Relaxed surfaces of SbFO (P212121)

Miller indices refer to the conventional cell with roughly a = 5.3 Å, b = 4.7 Å, c = 8.0 Å. A slab's termination, or an adsorbate's site, needn't be the most stable one. Unless it was free, the lattice is the bulk crystal's, which may come from another functional.

A (101) slab (12 F, 12 O and 12 Sb atoms), relaxed in r2SCAN+D4:
36
Lattice="4.6506 0 0 0 9.6581 0 0 0 26.2404" pbc="T T F"
F 3.101 8.173 7.121
Sb 2.153 6.459 7.366
F 1.614 3.863 7.68
O 3.245 1.642 7.888
Sb 0.18 0.558 8.119
O 3.68 5.743 8.333
O 1.353 7.17 9.004
Sb 2.513 2.942 9.176
O 0.949 1.784 9.452
F 4.017 9.23 9.63
Sb 4.448 6.509 9.987
F 0.698 4.761 10.261
F 3.022 1.555 11.591
Sb 2.105 9.467 11.804
F 1.62 6.739 12.094
O 3.31 4.587 12.332
Sb 0.203 3.421 12.605
O 3.648 8.756 12.769
O 1.323 0.516 13.471
Sb 2.528 5.85 13.635
O 0.984 4.684 13.909
F 3.945 2.533 14.146
Sb 4.43 9.463 14.437
F 0.697 7.717 14.65
F 3.024 4.51 15.98
Sb 2.122 2.762 16.253
F 1.692 0.041 16.611
O 3.275 7.487 16.788
Sb 0.188 6.329 17.065
O 3.678 2.101 17.237
O 1.354 3.529 17.908
Sb 2.505 8.713 18.121
O 0.92 7.629 18.352
F 3.94 5.409 18.561
Sb 4.478 2.812 18.875
F 0.775 1.098 19.119

A (201) slab (20 F, 20 O and 20 Sb atoms), relaxed in r2SCAN+D4 with the first 22 atoms held:
60
Lattice="4.6506 0 0 0 16.9501 0 0 0 27.7825" pbc="T T F"
Sb 0.221 2.559 12.215
O 3.335 3.765 12.249
O 1.316 16.488 12.281
F 1.624 5.875 12.589
F 0.702 13.798 12.773
Sb 2.104 8.598 13.025
Sb 4.429 15.542 13.03
F 3.027 10.342 13.282
F 3.949 1.316 13.465
O 1.009 3.426 13.806
Sb 2.547 4.632 13.84
O 3.641 7.653 13.774
O 1.316 8.857 14.818
Sb 0.221 11.878 14.752
O 3.335 13.084 14.786
F 1.624 15.193 15.127
F 0.702 6.167 15.31
Sb 2.104 0.967 15.562
Sb 4.429 7.911 15.568
F 3.027 2.711 15.82
F 3.949 10.635 16.003
O 1.009 12.745 16.344
Sb 0.2 1.086 7.209
O 3.233 2.142 7.267
F 1.612 4.311 7.626
Sb 2.165 6.881 7.955
F 3.128 8.587 8.158
F 4.05 16.602 8.248
O 3.682 5.926 8.712
O 0.94 1.886 8.821
Sb 2.517 3.067 8.865
O 1.362 7.142 9.719
Sb 0.199 10.297 9.676
O 3.259 11.388 9.74
F 1.603 13.554 10.08
F 0.718 4.49 10.303
Sb 4.46 6.251 10.505
Sb 2.101 16.198 10.484
F 3.023 1.011 10.712
F 4.032 8.928 10.86
O 3.642 15.282 11.243
O 0.969 11.106 11.293
Sb 2.516 12.325 11.309
O 3.644 0.045 16.335
Sb 2.546 13.944 16.392
Sb 0.174 4.187 17.298
O 3.273 5.397 17.329
O 1.317 1.259 17.354
F 1.638 7.558 17.739
F 0.753 15.55 17.882
Sb 2.148 10.328 18.002
Sb 4.448 0.308 18.102
F 3.065 12.03 18.31
F 3.923 2.922 18.509
O 3.705 9.355 18.728
O 0.918 5.096 18.88
Sb 2.487 6.225 18.927
O 1.421 10.482 19.838
F 0.582 7.895 20.52
Sb 4.446 9.679 20.497

A (100) slab (8 F, 8 O and 8 Sb atoms), relaxed in r2SCAN+D4:
24
Lattice="4.6506 0 0 0 8.0421 0 0 0 24.4982" pbc="T T F"
Sb 0.22 1.443 7.273
O 3.239 2.392 7.675
F 4.091 7.765 7.75
F 1.566 4.302 8.649
O 0.955 1.638 9.063
Sb 2.509 2.786 9.472
Sb 2.126 6.71 9.719
O 3.625 5.547 10.188
F 3.07 0.231 10.523
F 0.695 3.7 11.275
O 1.308 6.427 11.496
Sb 4.423 5.325 11.977
Sb 0.228 1.304 12.521
O 3.343 2.406 13.003
F 3.955 7.721 13.224
F 1.58 4.252 13.975
O 1.026 1.526 14.31
Sb 2.525 2.689 14.779
Sb 2.142 6.808 15.026
O 3.695 5.659 15.435
F 3.085 0.281 15.849
F 0.56 3.744 16.748
O 1.412 6.413 16.823
Sb 4.431 5.464 17.226

A (102) slab (16 F, 16 O and 16 Sb atoms), relaxed in r2SCAN+D4 with the first 23 atoms held:
48
Lattice="4.6506 0 0 0 13.3823 0 0 0 29.2073" pbc="T T F"
Sb 4.429 6.203 11.645
F 3.027 11.177 11.596
Sb 0.221 13.276 11.932
Sb 2.547 2.523 12.089
F 0.702 4.622 12.425
Sb 2.104 9.596 12.377
O 1.009 1.512 12.748
O 3.641 9.245 13.531
F 1.624 7.108 13.568
O 1.316 10.829 13.705
F 3.949 12.965 13.668
O 3.335 5.179 14.488
F 3.027 2.069 14.81
Sb 4.429 10.477 14.859
Sb 0.221 4.168 15.146
Sb 2.547 6.797 15.303
Sb 2.104 0.488 15.591
F 0.702 8.896 15.639
O 1.009 5.786 15.962
O 3.641 0.137 16.745
F 1.624 11.383 16.782
O 1.316 1.721 16.919
F 3.949 3.858 16.882
F 1.293 11.72 7.199
O 3.179 9.967 8.161
F 3.058 6.802 8.366
Sb 0.125 9.025 8.715
Sb 2.352 11.606 8.808
Sb 2.118 5.276 9.19
O 0.899 10.593 9.647
O 3.643 4.941 10.34
F 1.646 2.848 10.369
O 1.31 6.522 10.467
F 3.944 8.573 10.45
O 3.321 0.875 11.3
O 3.269 9.393 17.688
F 3.014 6.319 17.874
Sb 4.44 1.343 18.063
Sb 0.179 8.382 18.353
Sb 2.483 10.979 18.533
Sb 2.151 4.855 18.871
F 0.734 13.209 18.864
O 0.913 10.031 19.141
O 3.749 4.625 19.937
O 1.378 6.246 20.026
F 3.898 8.035 20.058
Sb 4.596 5.77 21.274
F 1.032 4.243 21.796
